Relaxed point defects in Fe3Al2Si3 (P-1)

Each is one defect in a periodic cell, named by the atoms that it adds and removes. Nearby atoms may have rearranged, and its site needn't be the most stable one. Unless it was free, the lattice is the bulk crystal's, which may come from another functional.

One Fe vacancy (Al20Fe29Si30, charge -2), relaxed in r2SCAN:
79
Lattice="-7.0456 1.8907 -6.7594 -7.9404 -6.2 0.0763 -7.8177 4.2041 6.8513" pbc="T T T"
Al -9.432 -0.182 -6.394
Si -8.006 1.797 -5.935
Fe -10.479 1.604 -5.143
Al -11.531 -0.843 -4.867
Si -13.708 -2.595 -4.369
Fe -11.429 -3.265 -3.892
Si -4.722 0.782 -3.932
Fe -16.043 -3.313 -3.845
Si -9.186 0.773 -3.555
Si -13.781 0.694 -3.532
Si -6.874 1.157 -3.177
Si -11.493 1.088 -3.115
Fe -8.077 -1.016 -2.756
Fe -17.227 -1.055 -2.689
Fe -12.658 -1.058 -2.717
Si -14.919 -1.949 -2.284
Si -10.38 -1.919 -2.279
Si -5.821 -1.878 -2.314
Si -11.559 4.218 -2.295
Al -12.598 -3.565 -1.795
Al -8.027 -3.466 -1.77
Al -13.764 2.643 -1.764
Al -9.195 2.679 -1.785
Fe -14.819 0.208 -1.479
Fe -10.26 0.24 -1.505
Fe -5.748 0.266 -1.502
Fe -19.418 0.152 -1.386
Si -3.501 0.06 -0.754
Si -12.591 0.017 -0.669
Si -8.024 0.046 -0.702
Si -17.146 -0.009 -0.63
Fe -18.32 -1.956 -0.264
Fe -13.797 -1.914 -0.286
Fe -9.247 -1.88 -0.311
Fe -4.678 -1.88 -0.342
Al -15.853 2.039 -0.26
Al -11.292 2.068 -0.277
Al -6.725 2.082 -0.318
Fe -14.975 4.233 -0.311
Al -10.1 -4.126 -0.234
Al -11.522 -2.156 0.417
Al -6.961 -2.136 0.403
Fe -4.443 1.838 0.41
Al -12.707 4.057 0.45
Fe -7.821 -4.346 0.45
Al -16.065 -2.174 0.478
Fe -18.108 1.774 0.516
Fe -13.563 1.797 0.482
Fe -9.003 1.813 0.456
Si -10.214 -0.117 0.84
Si -5.656 -0.094 0.795
Si -14.76 -0.136 0.874
Si -19.21 -0.198 0.957
Fe -17.057 -0.345 1.724
Fe -12.545 -0.337 1.691
Fe -7.99 -0.314 1.655
Al -9.027 -2.777 1.925
Al -14.777 3.358 1.947
Al -10.214 3.4 1.91
Al -13.595 -2.777 1.957
Si -7.861 1.839 2.423
Si -11.243 -4.329 2.46
Si -16.966 1.814 2.5
Si -12.43 1.826 2.461
Fe -14.704 0.929 2.935
Fe -10.166 0.946 2.901
Fe -5.593 0.975 2.859
Si -15.89 -1.214 3.349
Si -11.314 -1.193 3.295
Si -13.603 -0.858 3.748
Si -9.024 -0.826 3.684
Si -18.216 -0.877 3.778
Fe -11.365 3.222 4.025
Fe -6.807 3.205 4.026
Si -9.104 2.32 4.494
Al -11.3 0.762 5.051
Fe -16.921 -1.732 5.357
Si -14.716 -1.934 6.207
Al -13.371 0.094 6.6

One Fe vacancy (Al20Fe29Si30, charge -1, atomic moments summing to 1.1 μB), relaxed in r2SCAN:
79
Lattice="-7.0456 1.8907 -6.7594 -7.9404 -6.2 0.0763 -7.8177 4.2041 6.8513" pbc="T T T"
Al -9.43 -0.182 -6.397
Si -8.007 1.798 -5.942
Fe -10.481 1.606 -5.146
Al -11.528 -0.837 -4.869
Si -13.702 -2.574 -4.375
Fe -11.434 -3.28 -3.907
Si -4.721 0.761 -3.852
Fe -16.026 -3.327 -3.847
Si -9.208 0.758 -3.566
Si -13.782 0.69 -3.539
Si -11.501 1.095 -3.111
Si -6.923 1.144 -3.147
Fe -8.085 -1.018 -2.76
Fe -17.225 -1.066 -2.685
Fe -12.656 -1.058 -2.721
Si -14.917 -1.952 -2.284
Si -10.383 -1.918 -2.283
Si -5.82 -1.894 -2.315
Si -11.558 4.221 -2.298
Al -12.589 -3.545 -1.795
Al -8.031 -3.47 -1.773
Al -13.761 2.642 -1.766
Al -9.204 2.677 -1.786
Fe -14.822 0.205 -1.482
Fe -10.265 0.241 -1.507
Fe -5.722 0.266 -1.538
Fe -19.423 0.155 -1.383
Si -12.593 0.015 -0.672
Si -8.035 0.045 -0.705
Si -3.485 0.059 -0.747
Si -17.146 -0.005 -0.634
Fe -13.797 -1.915 -0.288
Fe -9.248 -1.877 -0.313
Fe -4.68 -1.877 -0.345
Al -15.85 2.04 -0.263
Al -11.295 2.064 -0.268
Al -6.723 2.081 -0.315
Fe -14.969 4.236 -0.308
Al -10.099 -4.122 -0.235
Fe -18.344 -1.943 -0.239
Al -11.522 -2.154 0.416
Al -6.963 -2.133 0.402
Fe -4.443 1.838 0.405
Fe -7.824 -4.342 0.451
Al -16.068 -2.176 0.476
Fe -18.106 1.782 0.51
Fe -13.562 1.794 0.48
Fe -9.007 1.815 0.455
Al -12.722 4.053 0.465
Si -10.214 -0.118 0.84
Si -5.652 -0.093 0.791
Si -14.76 -0.138 0.872
Si -19.196 -0.172 0.951
Fe -7.985 -0.307 1.648
Fe -17.056 -0.341 1.722
Fe -12.547 -0.34 1.693
Al -9.027 -2.776 1.925
Al -14.779 3.351 1.947
Al -10.21 3.395 1.925
Al -13.594 -2.776 1.957
Si -7.862 1.843 2.423
Si -11.243 -4.332 2.459
Si -16.962 1.817 2.491
Si -12.428 1.821 2.46
Fe -14.703 0.93 2.933
Fe -10.163 0.945 2.897
Fe -5.591 0.978 2.857
Si -15.884 -1.218 3.342
Si -11.31 -1.2 3.293
Si -13.599 -0.854 3.748
Si -9.022 -0.822 3.683
Si -18.204 -0.874 3.779
Fe -11.362 3.211 4.039
Fe -6.804 3.205 4.028
Si -9.097 2.318 4.497
Al -11.297 0.763 5.047
Fe -16.916 -1.731 5.356
Si -14.716 -1.927 6.203
Al -13.373 0.1 6.597

One Si vacancy (Al20Fe30Si29, charge -2), loosely relaxed in r2SCAN:
79
Lattice="-7.0456 1.8907 -6.7594 -7.9404 -6.2 0.0763 -7.8177 4.2041 6.8513" pbc="T T T"
Al -9.453 -0.244 -6.388
Si -8.141 1.787 -6.022
Fe -5.897 1.631 -5.194
Al -11.534 -0.869 -4.868
Si -13.883 -2.413 -4.128
Fe -16.078 -3.367 -3.989
Fe -11.423 -3.298 -3.893
Si -9.207 0.748 -3.579
Si -4.662 0.78 -3.591
Si -13.799 0.636 -3.485
Si -11.504 1.064 -3.125
Si -6.939 1.225 -3.119
Fe -8.095 -1.041 -2.762
Fe -17.346 -1.09 -2.719
Fe -12.567 -1.059 -2.709
Si -10.366 -1.913 -2.283
Si -5.828 -1.906 -2.326
Si -11.58 4.232 -2.318
Al -8.025 -3.485 -1.771
Al -12.628 -3.427 -1.767
Al -13.771 2.631 -1.771
Al -9.073 2.763 -1.837
Fe -5.712 0.246 -1.558
Fe -10.225 0.253 -1.515
Fe -14.828 0.176 -1.433
Si -3.486 0.056 -0.754
Si -17.143 -0.013 -0.686
Si -12.595 0.02 -0.692
Si -8.013 0.034 -0.703
Fe -4.689 -1.888 -0.358
Fe -18.36 -1.921 -0.258
Fe -9.232 -1.888 -0.298
Al -11.26 2.071 -0.344
Al -6.704 2.095 -0.32
Fe -14.982 4.235 -0.302
Al -10.104 -4.11 -0.247
Fe -13.761 -1.884 -0.229
Al -15.84 2.015 -0.237
Al -6.965 -2.154 0.426
Al -16.054 -2.127 0.391
Fe -8.984 1.829 0.434
Fe -4.443 1.823 0.397
Al -12.696 4.006 0.412
Fe -7.828 -4.354 0.454
Al -11.51 -2.154 0.462
Fe -18.12 1.754 0.509
Fe -13.553 1.801 0.474
Si -10.197 -0.103 0.834
Si -5.655 -0.106 0.797
Si -19.333 -0.167 0.915
Si -14.745 -0.145 0.895
Fe -3.443 -0.317 1.579
Fe -17.094 -0.358 1.707
Fe -12.526 -0.305 1.684
Fe -7.973 -0.331 1.661
Al -10.188 3.411 1.893
Al -13.604 -2.796 1.96
Al -9.02 -2.812 1.981
Al -14.768 3.41 1.958
Si -11.255 -4.36 2.445
Si -12.409 1.841 2.441
Si -7.853 1.825 2.42
Si -16.98 1.804 2.485
Fe -14.708 0.936 2.928
Fe -10.129 0.955 2.895
Fe -5.605 0.953 2.853
Si -15.858 -1.231 3.29
Si -11.317 -1.21 3.256
Si -9.039 -0.878 3.718
Si -13.588 -0.826 3.73
Si -18.14 -0.847 3.753
Fe -11.354 3.188 4.042
Fe -6.799 3.207 4.027
Si -9.078 2.309 4.492
Al -11.299 0.727 5.033
Fe -16.903 -1.731 5.335
Fe -12.359 -1.693 5.318
Si -14.678 -1.91 6.152
Al -13.368 0.097 6.607

One Si vacancy (Al20Fe30Si29, charge -4), loosely relaxed in r2SCAN:
79
Lattice="-7.0456 1.8907 -6.7594 -7.9404 -6.2 0.0763 -7.8177 4.2041 6.8513" pbc="T T T"
Al -9.432 -0.223 -6.36
Si -8.092 1.803 -5.947
Fe -13.792 -4.57 -5.2
Fe -10.42 1.607 -5.147
Al -11.529 -0.87 -4.868
Si -13.757 -2.477 -4.314
Fe -11.468 -3.287 -3.905
Fe -16.062 -3.202 -3.912
Si -13.727 0.744 -3.504
Si -8.886 0.84 -3.53
Si -4.969 0.782 -3.485
Si -11.368 1.057 -3.167
Fe -8.16 -1.163 -2.744
Fe -12.647 -1.058 -2.722
Fe -17.223 -1.037 -2.69
Si -14.945 -1.964 -2.269
Si -10.386 -1.936 -2.296
Si -5.866 -1.879 -2.325
Si -11.553 4.235 -2.301
Al -12.608 -3.533 -1.762
Al -8.043 -3.494 -1.783
Al -9.156 2.682 -1.813
Al -13.766 2.661 -1.749
Fe -14.813 0.209 -1.478
Fe -10.229 0.232 -1.508
Fe -5.687 0.204 -1.468
Si -7.994 0.044 -0.782
Si -12.582 0.018 -0.676
Si -3.487 0.045 -0.73
Si -17.153 -0.003 -0.638
Al -6.724 2.065 -0.37
Fe -18.354 -1.94 -0.259
Fe -13.801 -1.913 -0.28
Fe -9.244 -1.893 -0.304
Fe -4.67 -1.902 -0.336
Al -11.271 2.055 -0.324
Fe -14.983 4.236 -0.293
Al -10.106 -4.124 -0.236
Al -15.832 2.03 -0.193
Fe -7.823 -4.341 0.428
Al -11.516 -2.152 0.424
Al -6.954 -2.123 0.375
Fe -8.996 1.811 0.444
Fe -4.439 1.836 0.431
Al -16.076 -2.189 0.493
Fe -18.121 1.761 0.51
Fe -13.556 1.793 0.481
Al -12.696 3.985 0.454
Si -10.194 -0.116 0.821
Si -5.623 -0.105 0.82
Si -19.35 -0.172 0.9
Si -14.765 -0.142 0.866
Fe -7.961 -0.317 1.648
Fe -17.126 -0.372 1.704
Fe -12.542 -0.331 1.674
Al -13.596 -2.795 1.945
Al -9.02 -2.749 1.916
Al -10.241 3.378 1.9
Al -14.767 3.538 2.065
Si -7.857 1.837 2.412
Si -11.213 -4.323 2.459
Si -17.002 1.78 2.493
Si -12.438 1.826 2.461
Fe -14.712 0.906 2.916
Fe -10.145 0.95 2.897
Fe -5.564 0.962 2.876
Si -15.914 -1.205 3.328
Si -11.295 -1.171 3.274
Si -18.273 -0.929 3.718
Si -13.598 -0.861 3.701
Si -8.997 -0.827 3.67
Fe -6.799 3.211 4.005
Fe -11.373 3.183 4.053
Si -9.09 2.316 4.5
Al -11.29 0.747 5.042
Fe -16.93 -1.73 5.337
Fe -12.334 -1.697 5.295
Si -14.676 -1.918 6.136
Al -13.367 0.103 6.569

One Si vacancy (Al20Fe30Si29, charge -3, atomic moments summing to 1 μB), relaxed in r2SCAN:
79
Lattice="-7.0456 1.8907 -6.7594 -7.9404 -6.2 0.0763 -7.8177 4.2041 6.8513" pbc="T T T"
Al -9.452 -0.243 -6.385
Si -8.138 1.791 -6.024
Fe -5.898 1.631 -5.191
Al -11.534 -0.871 -4.87
Si -13.891 -2.413 -4.119
Fe -16.076 -3.375 -3.985
Fe -11.423 -3.305 -3.89
Si -9.213 0.756 -3.572
Si -4.661 0.78 -3.59
Si -13.803 0.63 -3.494
Si -11.506 1.061 -3.127
Si -6.941 1.215 -3.122
Fe -8.09 -1.03 -2.764
Fe -17.336 -1.08 -2.72
Fe -12.562 -1.054 -2.723
Si -10.366 -1.917 -2.284
Si -5.826 -1.897 -2.326
Si -11.574 4.232 -2.321
Al -8.022 -3.48 -1.772
Al -12.61 -3.431 -1.768
Al -13.765 2.633 -1.769
Al -9.084 2.76 -1.84
Fe -5.71 0.256 -1.555
Fe -10.23 0.241 -1.515
Fe -14.815 0.165 -1.427
Si -17.148 -0.017 -0.675
Si -12.566 0.024 -0.689
Si -8.022 0.031 -0.698
Si -3.484 0.05 -0.746
Fe -4.692 -1.886 -0.358
Fe -18.369 -1.924 -0.261
Fe -13.779 -1.874 -0.264
Fe -9.234 -1.895 -0.298
Al -11.257 2.075 -0.35
Al -6.713 2.09 -0.319
Fe -14.981 4.232 -0.302
Al -10.104 -4.114 -0.25
Al -15.838 2.014 -0.235
Al -6.966 -2.153 0.432
Al -16.067 -2.127 0.391
Fe -8.984 1.832 0.43
Fe -4.447 1.821 0.398
Al -12.694 4.003 0.422
Fe -7.825 -4.351 0.454
Al -11.505 -2.157 0.463
Fe -18.119 1.758 0.509
Fe -13.547 1.798 0.481
Si -10.195 -0.099 0.828
Si -5.661 -0.103 0.796
Si -19.333 -0.164 0.911
Si -14.758 -0.135 0.895
Fe -3.451 -0.318 1.582
Fe -17.099 -0.354 1.711
Fe -12.531 -0.309 1.682
Fe -7.97 -0.322 1.658
Al -10.189 3.41 1.894
Al -13.606 -2.791 1.956
Al -9.025 -2.816 1.974
Al -14.769 3.411 1.958
Si -12.403 1.837 2.446
Si -7.858 1.832 2.417
Si -11.251 -4.368 2.451
Si -16.978 1.8 2.489
Fe -14.705 0.943 2.933
Fe -10.131 0.944 2.902
Fe -5.607 0.956 2.855
Si -15.86 -1.222 3.294
Si -11.315 -1.2 3.26
Si -9.037 -0.892 3.709
Si -13.585 -0.823 3.725
Si -18.137 -0.856 3.751
Fe -11.351 3.193 4.044
Fe -6.798 3.213 4.02
Si -9.079 2.308 4.491
Al -11.299 0.729 5.035
Fe -16.899 -1.735 5.337
Fe -12.361 -1.695 5.317
Si -14.673 -1.915 6.158
Al -13.368 0.098 6.605

One interstitial Fe atom (Al20Fe31Si30, charge +2, atomic moments summing to 2.2 μB), loosely relaxed in r2SCAN:
81
Lattice="-7.0456 1.8907 -6.7594 -7.9404 -6.2 0.0763 -7.8177 4.2041 6.8513" pbc="T T T"
Al -9.438 -0.238 -6.389
Si -8.158 1.817 -6
Fe -5.907 1.581 -5.188
Fe -10.448 1.582 -5.149
Al -11.505 -0.84 -4.868
Si -13.568 -2.575 -4.354
Fe -16.011 -3.304 -3.857
Fe -11.432 -3.309 -3.91
Fe -14.773 -0.843 -3.921
Si -9.174 0.704 -3.582
Si -4.659 0.696 -3.607
Si -13.678 0.953 -3.406
Si -11.414 1.114 -3.097
Si -6.923 1.139 -3.119
Fe -8.083 -1.044 -2.757
Fe -17.24 -1.11 -2.68
Fe -12.571 -1.021 -2.668
Si -10.356 -1.905 -2.326
Si -5.813 -1.901 -2.315
Si -11.578 4.242 -2.253
Si -15.028 -2.062 -2.101
Al -12.618 -3.548 -1.782
Al -7.955 -3.463 -1.767
Al -9.227 2.628 -1.764
Al -13.764 2.741 -1.707
Fe -14.81 0.209 -1.499
Fe -10.225 0.249 -1.499
Fe -5.687 0.252 -1.543
Si -8.006 0.036 -0.705
Si -3.467 0.035 -0.73
Si -12.619 0.074 -0.66
Si -17.159 -0.009 -0.634
Al -10.132 -4.088 -0.495
Fe -9.231 -1.879 -0.363
Fe -13.808 -1.921 -0.276
Fe -4.68 -1.877 -0.341
Al -15.844 2.03 -0.26
Fe -14.982 4.254 -0.283
Fe -18.354 -1.938 -0.234
Al -11.271 2.049 -0.229
Al -6.703 2.052 -0.236
Al -11.557 -2.071 0.195
Fe -4.398 1.839 0.405
Fe -7.872 -4.34 0.496
Al -16.074 -2.194 0.516
Al -6.98 -2.149 0.509
Fe -18.119 1.762 0.515
Fe -13.573 1.795 0.491
Fe -8.993 1.806 0.471
Al -12.692 3.997 0.452
Si -5.632 -0.105 0.792
Si -19.307 -0.173 0.899
Si -14.769 -0.14 0.869
Si -10.19 -0.127 0.855
Fe -7.938 -0.274 1.638
Al -9.594 -2.873 1.698
Fe -17.087 -0.358 1.708
Fe -12.541 -0.335 1.67
Al -10.214 3.378 1.927
Al -13.525 -2.746 1.962
Al -14.781 3.382 1.954
Si -7.854 1.866 2.431
Si -11.308 -4.422 2.525
Si -16.956 1.791 2.475
Si -12.422 1.809 2.464
Fe -14.695 0.938 2.924
Fe -10.145 0.942 2.896
Fe -5.554 1.002 2.861
Si -15.85 -1.22 3.302
Si -11.306 -1.177 3.288
Si -9.005 -0.858 3.631
Si -18.135 -0.882 3.744
Si -13.58 -0.83 3.729
Fe -6.78 3.215 4.032
Fe -11.345 3.172 4.069
Si -9.079 2.308 4.504
Al -11.278 0.739 5.043
Fe -16.884 -1.732 5.345
Fe -12.342 -1.701 5.327
Si -14.677 -1.912 6.163
Al -13.363 0.128 6.56

One interstitial Fe atom (Al20Fe31Si30, charge +4), loosely relaxed in r2SCAN:
81
Lattice="-7.0456 1.8907 -6.7594 -7.9404 -6.2 0.0763 -7.8177 4.2041 6.8513" pbc="T T T"
Si -8.089 1.818 -5.966
Fe -5.885 1.62 -5.174
Fe -10.463 1.572 -5.149
Fe -13.242 -0.494 -5.049
Al -11.03 -0.87 -4.721
Si -13.762 -2.513 -4.231
Fe -16.019 -3.311 -3.855
Fe -11.466 -3.306 -3.89
Si -4.656 0.719 -3.583
Si -9.205 0.745 -3.533
Si -13.837 0.814 -3.363
Si -11.522 1.116 -3.105
Si -6.934 1.125 -3.133
Fe -17.218 -1.093 -2.674
Fe -12.674 -1.093 -2.667
Fe -8.079 -1.067 -2.718
Si -10.435 -1.961 -2.26
Si -11.562 4.246 -2.286
Si -14.977 -1.965 -2.197
Al -8.145 -3.603 -1.874
Al -9.235 2.684 -1.783
Al -12.615 -3.524 -1.718
Al -13.747 2.713 -1.707
Fe -10.307 0.23 -1.524
Fe -5.748 0.224 -1.52
Fe -19.382 0.208 -1.413
Fe -14.855 0.205 -1.442
Si -3.505 0.095 -0.756
Si -8.154 0.162 -0.773
Si -12.61 0.015 -0.664
Si -17.149 -0.002 -0.63
Fe -4.658 -1.882 -0.363
Fe -13.813 -1.925 -0.256
Fe -9.31 -1.883 -0.338
Al -7.032 -1.938 -0.309
Al -11.299 2.055 -0.274
Fe -14.953 4.264 -0.285
Al -10.106 -4.118 -0.168
Fe -18.358 -1.932 -0.245
Al -15.827 2.03 -0.201
Al -6.727 2.056 -0.228
Al -5.52 -4.066 -0.12
Al -17.225 4.045 0.274
Fe -7.801 -4.28 0.443
Al -11.544 -2.174 0.447
Fe -4.464 1.798 0.442
Al -12.692 4.003 0.447
Al -16.087 -2.186 0.463
Fe -18.081 1.762 0.53
Fe -13.561 1.782 0.489
Fe -9.033 1.801 0.469
Si -5.658 -0.152 0.837
Si -10.231 -0.144 0.848
Si -19.306 -0.188 0.923
Si -14.759 -0.161 0.891
Fe -7.966 -0.366 1.611
Fe -17.099 -0.385 1.716
Fe -12.542 -0.353 1.682
Al -8.873 -2.708 1.926
Al -10.215 3.407 1.921
Al -13.606 -2.768 1.988
Al -14.787 3.378 1.953
Si -12.373 1.807 2.403
Si -7.865 1.817 2.423
Si -11.233 -4.332 2.47
Si -16.913 1.734 2.509
Fe -14.703 0.929 2.9
Fe -10.13 0.957 2.875
Fe -5.602 0.988 2.866
Si -11.329 -1.268 3.248
Si -15.852 -1.308 3.259
Si -9.085 -0.816 3.728
Si -18.136 -0.849 3.772
Si -13.592 -0.798 3.769
Fe -11.356 3.156 4.08
Fe -6.793 3.195 4.053
Si -13.559 2.284 4.423
Si -9.058 2.31 4.492
Al -11.318 0.681 5.026
Fe -16.908 -1.725 5.368
Si -14.662 -1.876 6.151

One interstitial Fe atom (Al20Fe31Si30, charge -2, atomic moments summing to 2.2 μB), loosely relaxed in r2SCAN:
81
Lattice="-7.0456 1.8907 -6.7594 -7.9404 -6.2 0.0763 -7.8177 4.2041 6.8513" pbc="T T T"
Al -9.462 -0.224 -6.437
Si -8.104 1.753 -6
Fe -5.931 1.578 -5.214
Al -11.512 -0.827 -4.92
Si -13.645 -2.351 -4.506
Fe -16.208 -3.367 -3.948
Fe -11.361 -3.274 -3.908
Si -9.314 0.74 -3.573
Si -13.819 0.677 -3.54
Si -4.689 0.828 -3.538
Si -7.064 0.93 -3.258
Si -11.563 1.08 -3.116
Fe -12.62 -1.062 -2.772
Fe -8.123 -1.049 -2.78
Fe -13.868 -3.539 -2.713
Fe -17.245 -1.05 -2.684
Si -10.311 -1.834 -2.364
Si -5.84 -1.934 -2.347
Si -15.076 -1.81 -2.268
Si -11.597 4.235 -2.303
Al -8.105 -3.514 -1.8
Al -13.779 2.629 -1.778
Al -9.213 2.669 -1.821
Al -12.046 -3.399 -1.55
Fe -10.271 0.25 -1.522
Fe -5.746 0.179 -1.543
Fe -14.859 0.272 -1.473
Si -3.503 0.051 -0.77
Si -12.587 -0.011 -0.689
Si -8.038 0.033 -0.705
Si -17.177 -0.003 -0.636
Al -6.695 2.101 -0.502
Fe -4.694 -1.889 -0.388
Fe -18.371 -1.941 -0.264
Fe -13.752 -1.93 -0.303
Fe -9.286 -1.909 -0.311
Al -15.864 2.034 -0.261
Al -11.295 2.054 -0.306
Fe -14.987 4.22 -0.325
Al -10.072 -4.203 -0.034
Al -6.977 -2.129 0.341
Fe -7.81 -4.349 0.411
Fe -9.002 1.81 0.42
Fe -4.454 1.806 0.449
Al -12.703 3.993 0.434
Al -16.07 -2.199 0.456
Fe -18.135 1.765 0.478
Fe -13.564 1.782 0.466
Al -11.496 -2.179 0.642
Si -14.772 -0.158 0.839
Si -10.218 -0.099 0.803
Si -5.69 -0.098 0.777
Si -19.347 -0.162 0.905
Fe -8.002 -0.321 1.623
Fe -3.48 -0.329 1.568
Fe -17.107 -0.373 1.691
Fe -12.547 -0.322 1.669
Al -13.68 -2.821 1.917
Al -9.004 -2.758 1.947
Al -14.78 3.311 1.897
Al -10.228 3.393 1.885
Si -16.974 1.79 2.436
Si -12.427 1.831 2.431
Si -7.874 1.826 2.392
Si -11.276 -4.372 2.487
Fe -5.606 0.968 2.845
Fe -14.733 0.915 2.913
Fe -10.161 0.962 2.866
Si -15.865 -1.226 3.292
Si -11.31 -1.181 3.268
Si -18.143 -0.9 3.722
Si -13.592 -0.856 3.695
Si -9.031 -0.777 3.684
Fe -11.36 3.192 4.031
Fe -6.814 3.196 4.004
Si -9.088 2.323 4.468
Al -11.288 0.755 5.012
Fe -16.906 -1.738 5.341
Fe -12.354 -1.707 5.299
Si -14.676 -1.933 6.144
Al -13.372 0.121 6.492

One interstitial Fe atom (Al20Fe31Si30, charge +1, atomic moments summing to 3.3 μB), loosely relaxed in r2SCAN:
81
Lattice="-7.0456 1.8907 -6.7594 -7.9404 -6.2 0.0763 -7.8177 4.2041 6.8513" pbc="T T T"
Al -9.442 -0.237 -6.385
Si -8.164 1.823 -6
Fe -10.468 1.57 -5.151
Fe -5.905 1.578 -5.193
Al -11.512 -0.842 -4.871
Si -13.577 -2.574 -4.355
Fe -11.433 -3.313 -3.91
Fe -14.75 -0.828 -3.906
Fe -16.013 -3.321 -3.847
Si -9.176 0.715 -3.583
Si -4.659 0.701 -3.608
Si -13.68 0.965 -3.398
Si -11.414 1.107 -3.099
Si -6.922 1.129 -3.121
Fe -8.084 -1.04 -2.761
Fe -17.24 -1.101 -2.677
Fe -12.559 -1.019 -2.671
Si -10.356 -1.904 -2.327
Si -5.815 -1.9 -2.316
Si -11.57 4.244 -2.258
Si -15.027 -2.056 -2.102
Al -12.618 -3.544 -1.78
Al -7.954 -3.458 -1.768
Al -9.225 2.633 -1.763
Al -13.763 2.747 -1.704
Fe -14.819 0.218 -1.481
Fe -10.224 0.249 -1.497
Fe -5.685 0.252 -1.546
Si -8.005 0.031 -0.699
Si -3.47 0.03 -0.728
Si -12.625 0.069 -0.663
Si -17.158 -0.007 -0.634
Al -10.131 -4.091 -0.492
Fe -9.232 -1.881 -0.364
Fe -13.805 -1.923 -0.272
Fe -4.684 -1.879 -0.346
Al -15.847 2.033 -0.259
Fe -14.985 4.252 -0.284
Fe -18.356 -1.938 -0.233
Al -11.272 2.047 -0.232
Al -6.704 2.051 -0.238
Al -11.552 -2.073 0.205
Fe -4.397 1.836 0.406
Fe -7.867 -4.354 0.477
Al -16.074 -2.19 0.511
Al -6.987 -2.158 0.525
Fe -18.121 1.762 0.513
Fe -13.572 1.796 0.492
Fe -8.994 1.813 0.468
Al -12.691 3.996 0.454
Si -5.642 -0.107 0.789
Si -19.309 -0.171 0.896
Si -14.77 -0.14 0.871
Si -10.184 -0.123 0.852
Fe -7.932 -0.256 1.636
Al -9.572 -2.88 1.702
Fe -17.09 -0.358 1.71
Fe -12.541 -0.335 1.672
Al -10.215 3.38 1.925
Al -13.521 -2.749 1.962
Al -14.782 3.383 1.952
Si -7.854 1.874 2.43
Si -11.297 -4.436 2.527
Si -16.957 1.793 2.474
Si -12.421 1.809 2.464
Fe -14.696 0.935 2.925
Fe -10.144 0.941 2.897
Fe -5.552 1.005 2.863
Si -15.852 -1.216 3.307
Si -11.301 -1.175 3.289
Si -9.002 -0.869 3.626
Si -18.136 -0.884 3.743
Si -13.578 -0.833 3.726
Fe -6.779 3.217 4.029
Fe -11.347 3.172 4.066
Si -9.083 2.304 4.504
Al -11.28 0.739 5.042
Fe -16.891 -1.74 5.341
Fe -12.34 -1.699 5.324
Si -14.679 -1.914 6.16
Al -13.368 0.131 6.552

One interstitial Fe atom (Al20Fe31Si30, charge -1, atomic moments summing to 3.4 μB), loosely relaxed in r2SCAN:
81
Lattice="-7.0456 1.8907 -6.7594 -7.9404 -6.2 0.0763 -7.8177 4.2041 6.8513" pbc="T T T"
Al -9.462 -0.224 -6.434
Si -8.106 1.757 -6.005
Fe -5.908 1.603 -5.205
Al -11.515 -0.822 -4.917
Si -13.67 -2.322 -4.498
Fe -16.17 -3.365 -3.945
Fe -11.412 -3.303 -3.933
Si -9.312 0.735 -3.576
Si -13.82 0.68 -3.544
Si -4.69 0.807 -3.536
Si -7.06 0.923 -3.25
Si -11.561 1.087 -3.112
Fe -12.632 -1.057 -2.772
Fe -8.13 -1.055 -2.781
Fe -13.862 -3.537 -2.706
Fe -17.245 -1.058 -2.687
Si -10.327 -1.833 -2.374
Si -5.839 -1.942 -2.344
Si -15.072 -1.805 -2.262
Si -11.594 4.231 -2.304
Al -8.109 -3.516 -1.804
Al -13.775 2.629 -1.776
Al -9.213 2.667 -1.819
Al -12.045 -3.394 -1.538
Fe -10.27 0.248 -1.524
Fe -5.749 0.174 -1.544
Fe -14.857 0.275 -1.472
Si -3.502 0.051 -0.769
Si -12.587 -0.009 -0.687
Si -8.04 0.035 -0.706
Si -17.173 -0.004 -0.64
Al -6.693 2.098 -0.493
Fe -4.693 -1.889 -0.386
Fe -18.369 -1.941 -0.268
Fe -13.751 -1.929 -0.304
Fe -9.289 -1.908 -0.321
Al -15.863 2.035 -0.261
Al -11.295 2.053 -0.305
Fe -14.981 4.228 -0.315
Al -10.074 -4.2 -0.042
Al -6.98 -2.125 0.335
Fe -7.818 -4.347 0.413
Fe -9.002 1.81 0.42
Fe -4.454 1.807 0.449
Al -12.703 3.99 0.435
Al -16.069 -2.202 0.454
Fe -18.137 1.763 0.482
Fe -13.564 1.782 0.468
Al -11.496 -2.178 0.649
Si -14.769 -0.158 0.839
Si -10.22 -0.097 0.803
Si -5.688 -0.099 0.78
Si -19.333 -0.17 0.88
Fe -8.005 -0.32 1.622
Fe -3.471 -0.323 1.571
Fe -17.107 -0.377 1.688
Fe -12.547 -0.323 1.67
Al -13.68 -2.82 1.92
Al -9.006 -2.744 1.945
Al -14.782 3.303 1.9
Al -10.226 3.389 1.885
Si -16.975 1.782 2.433
Si -12.426 1.83 2.433
Si -7.874 1.827 2.393
Si -11.275 -4.368 2.486
Fe -5.605 0.97 2.844
Fe -14.736 0.912 2.912
Fe -10.161 0.962 2.866
Si -15.865 -1.229 3.29
Si -11.307 -1.18 3.268
Si -18.143 -0.907 3.717
Si -13.592 -0.853 3.695
Si -9.028 -0.771 3.686
Fe -11.358 3.186 4.034
Fe -6.81 3.196 4.008
Si -9.085 2.322 4.47
Al -11.288 0.755 5.013
Fe -16.906 -1.74 5.339
Fe -12.355 -1.708 5.296
Si -14.676 -1.927 6.141
Al -13.373 0.122 6.498
